Relaxed surfaces of MnGeN2 (Pna21)

Miller indices refer to the conventional cell with roughly a = 5.5 Å, b = 6.7 Å, c = 5.2 Å. A slab's termination, or an adsorbate's site, needn't be the most stable one. Unless it was free, the lattice is the bulk crystal's, which may come from another functional.

A (100) slab (8 Ge, 8 Mn and 16 N atoms, net moment 4 μB), relaxed in r2SCAN:
32
Lattice="5.2559 0 0 0 6.6098 0 0 0 23.567" pbc="T T F"
Ge 2.676 5.816 7.281
N 4.755 2.417 7.407
Mn 2.77 2.523 7.461
N 4.52 5.859 7.587
N 1.914 0.739 8.08
Ge 0.035 0.828 8.118
Mn 5.158 4.094 8.112
N 2.003 4.291 8.246
N 4.749 0.91 9.941
Mn 2.663 0.83 10.001
N 4.485 3.967 10.007
Ge 2.6 4.144 10.009
N 1.871 2.602 10.745
Ge 0.006 2.45 10.807
Mn 0.007 5.749 10.862
N 2.106 5.663 10.974
N 4.733 2.358 12.593
Mn 2.635 2.445 12.705
Ge 2.634 5.755 12.76
N 4.499 5.907 12.822
N 1.858 0.662 13.56
Ge 5.228 0.839 13.558
Mn 0.036 4.135 13.566
N 2.121 4.215 13.626
N 4.631 0.986 15.321
Ge 2.663 4.133 15.449
Mn 2.53 0.789 15.455
N 4.542 4.043 15.487
N 1.892 2.554 15.98
Mn 0.142 5.827 16.106
N 2.127 5.722 16.16
Ge 0.048 2.511 16.286

A (001) slab (8 Ge, 8 Mn and 16 N atoms), relaxed in r2SCAN with the first 16 atoms held:
32
Lattice="5.4515 0 0 0 6.6098 0 0 0 22.9301" pbc="T T F"
N 2.384 0.692 9.768
N 5.11 2.613 9.768
N 2.171 4.269 9.993
N 4.897 5.646 9.993
Mn 0.426 0.827 10.53
Mn 3.152 2.478 10.53
Ge 0.394 4.132 10.534
Ge 3.12 5.783 10.534
N 0.342 3.997 12.396
N 3.067 5.918 12.396
N 0.555 0.964 12.621
N 3.281 2.341 12.621
Ge 2.332 0.827 13.162
Ge 5.057 2.478 13.162
Mn 2.3 4.132 13.158
Mn 5.026 5.783 13.158
N 3.203 2.438 7.537
N 0.347 4.16 7.544
N 3.281 5.844 7.533
N 0.472 0.865 7.552
Ge 2.339 0.829 7.899
Ge 5.037 2.484 7.898
Mn 2.3 4.16 7.987
Mn 5.038 5.754 7.99
N 2.391 0.684 15.01
N 5.108 2.616 15.025
N 2.211 4.275 15.193
N 4.909 5.662 15.258
Mn 0.419 0.785 15.517
Mn 3.115 2.49 15.518
Ge 0.444 4.16 15.821
Ge 3.123 5.819 16.111

A (120) slab (16 Ge, 16 Mn and 32 N atoms), relaxed in r2SCAN:
64
Lattice="5.2559 0 0 0 12.7501 0 0 0 24.0462" pbc="T T F"
Ge 5.216 7.735 7.105
Ge 5.204 10.885 7.097
N 1.971 1.529 7.436
Mn 0.087 1.34 7.474
Mn 0.078 4.607 7.521
N 2.073 4.641 7.552
N 1.834 7.797 7.749
N 1.867 10.638 7.709
N 4.413 9.3 8.126
N 4.516 6.319 8.236
Mn 2.649 12.536 8.158
Ge 2.607 3.017 8.29
Ge 2.661 6.194 8.324
N 4.743 12.361 8.295
N 4.51 2.971 8.43
Mn 2.604 9.302 8.359
N 1.906 2.914 10.044
Ge 0.049 2.847 10.145
Mn 0.056 6.042 10.119
N 2.133 6.214 10.139
Mn 0.013 9.23 10.056
Ge 0.053 12.413 10.075
N 2.17 9.277 10.247
N 1.917 12.333 10.179
N 4.749 1.243 10.907
N 4.544 10.975 10.968
Mn 2.664 1.314 11.107
Mn 2.674 4.47 11.149
Ge 2.689 7.663 11.121
Ge 2.685 10.92 11.073
N 4.758 4.307 11.185
N 4.552 7.645 11.243
N 1.924 7.575 12.801
Mn 0.036 1.156 12.936
Ge 0.061 7.558 12.922
Mn 0.046 10.75 12.894
N 2.13 10.913 12.859
Ge 0.057 4.301 12.971
N 2.121 1.227 13.137
N 1.915 4.245 13.076
N 4.798 5.943 13.797
N 4.545 2.887 13.865
N 4.761 9.006 13.904
Mn 2.683 9.178 13.924
Ge 2.677 12.373 13.899
Ge 2.681 2.808 13.969
Mn 2.641 5.99 13.988
N 4.534 12.306 14
N 1.882 12.249 15.613
N 2.115 2.859 15.748
Mn 5.232 5.919 15.684
Ge 0.033 9.026 15.719
N 1.888 8.901 15.808
Ge 5.235 12.203 15.754
Mn 0.021 2.684 15.885
N 1.784 5.92 15.918
N 4.494 4.582 16.334
N 4.462 7.423 16.295
Mn 2.706 10.613 16.523
N 4.701 10.58 16.491
N 4.598 0.941 16.607
Mn 2.715 1.13 16.569
Ge 2.576 4.335 16.947
Ge 2.587 7.486 16.94

A (110) slab (12 Ge, 12 Mn and 24 N atoms), relaxed in r2SCAN with the first 16 atoms held:
48
Lattice="5.2559 0 0 0 8.5679 0 0 0 26.2398" pbc="T T F"
Mn 0.013 3.102 11.346
N 2.103 3.078 11.532
Ge 2.644 1.306 11.764
N 4.506 1.236 11.89
N 1.878 5.954 12.417
Ge 0.016 6.091 12.372
Ge 2.644 4.314 12.816
N 4.506 4.451 12.771
N 1.878 0.602 13.298
Ge 0.016 0.532 13.424
N 4.731 7.328 13.655
Mn 2.641 7.304 13.842
Mn 0.013 3.562 14.499
N 2.103 3.75 14.511
N 4.731 1.557 14.882
Mn 2.641 1.744 14.894
N 1.948 8.215 7.404
Ge 2.536 6.394 7.513
Mn 0.062 8.094 7.523
N 4.389 6.525 7.81
Ge 0.105 2.667 8.069
N 1.912 2.523 8.388
Ge 2.632 0.872 8.59
N 4.537 0.943 8.553
N 1.82 5.718 9.138
Ge 5.214 5.622 9.235
N 4.685 3.859 9.427
Mn 2.636 3.862 9.658
Mn 0.033 0.086 10.314
N 2.121 0.27 10.318
N 4.7 6.671 10.7
Mn 2.606 6.831 10.675
Mn 0.013 6.61 15.555
N 2.109 6.593 15.708
Ge 2.641 4.817 15.943
N 4.504 4.741 16.024
N 1.867 0.894 16.634
Ge 0.001 1.052 16.633
Ge 2.593 7.808 17.071
N 4.504 7.949 17.071
N 1.852 4.147 17.522
Ge 5.22 4.05 17.625
N 4.685 2.306 17.835
Mn 2.684 2.317 17.852
Mn 0.032 6.848 18.519
N 1.837 7.247 18.636
N 4.607 5.186 18.947
Mn 2.649 5.462 18.971

A (110) slab (24 Ge, 24 Mn and 48 N atoms), relaxed in r2SCAN:
96
Lattice="5.2559 0 0 0 17.1358 0 0 0 27.2923" pbc="T T F"
N 1.863 0.296 7.265
Mn 0.056 17.061 7.378
N 4.601 15.368 7.577
Mn 2.643 15.621 7.565
Mn 0.065 11.652 8.346
Mn 0.103 3.048 8.399
N 2.099 3.057 8.436
N 2.066 11.647 8.357
Ge 2.601 1.313 8.594
N 4.533 1.159 8.686
N 4.49 9.86 8.762
Ge 2.734 10.074 8.906
Ge 0.081 6.075 9.134
N 1.844 14.555 9.176
Ge 5.227 14.713 9.176
N 1.892 5.947 9.438
Ge 2.653 4.313 9.649
Ge 2.616 12.94 9.597
N 4.476 13.055 9.564
N 4.52 4.418 9.653
N 1.862 9.112 10.149
N 1.914 0.601 10.213
Ge 5.245 9.047 10.249
Ge 0.051 0.512 10.314
N 4.71 7.312 10.484
N 4.741 15.889 10.555
Mn 2.657 7.256 10.719
Mn 2.643 15.867 10.691
Mn 0.006 12.13 11.308
N 2.102 12.334 11.309
Mn 0.043 3.58 11.366
N 2.118 3.742 11.398
N 4.735 1.575 11.723
N 4.738 10.116 11.708
Mn 2.647 1.764 11.77
Mn 2.646 10.328 11.779
Mn 0.022 6.558 12.358
Mn 0.023 15.129 12.422
N 2.104 6.544 12.618
N 2.111 15.108 12.583
Ge 2.652 4.772 12.834
Ge 2.653 13.336 12.793
N 4.516 13.25 12.899
N 4.519 4.714 12.968
Ge 0.018 0.998 13.424
Ge 0.026 9.559 13.413
N 1.875 0.847 13.482
N 1.892 9.428 13.468
N 4.52 7.916 13.825
N 4.503 16.496 13.81
Ge 2.654 7.784 13.879
Ge 2.646 16.345 13.868
N 1.892 12.63 14.324
N 1.888 4.094 14.393
Ge 0.025 4.007 14.5
Ge 0.025 12.571 14.458
N 4.739 2.235 14.709
N 4.732 10.799 14.675
Mn 2.651 2.215 14.87
Mn 2.65 10.785 14.934
Mn 0.018 7.016 15.514
Mn 0.019 15.579 15.522
N 2.111 7.228 15.584
N 2.108 15.768 15.57
N 4.747 13.601 15.894
Mn 2.671 13.764 15.926
N 4.73 5.009 15.983
Mn 2.634 5.213 15.984
Mn 0.016 1.477 16.601
Mn 0.03 10.087 16.574
N 2.114 1.454 16.738
N 2.082 10.031 16.809
Ge 2.617 8.296 17.044
Ge 2.68 16.832 16.978
N 4.49 8.231 17.143
N 4.542 16.742 17.079
N 1.893 12.925 17.64
Ge 0.026 13.03 17.643
N 1.849 4.289 17.728
Ge 5.244 4.404 17.696
N 4.52 11.396 17.855
Ge 2.6 2.631 18.117
N 4.472 2.788 18.115
Ge 2.71 11.268 18.159
Ge 0.107 7.269 18.386
N 1.862 7.483 18.531
N 1.906 16.185 18.606
Ge 5.23 16.03 18.698
Mn 2.693 5.691 18.947
N 4.694 5.696 18.935
Mn 2.731 14.295 18.894
N 4.728 14.286 18.856
Mn 0.016 1.722 19.726
N 1.974 1.975 19.715
Mn 2.685 0.283 19.915
N 4.491 17.047 20.028
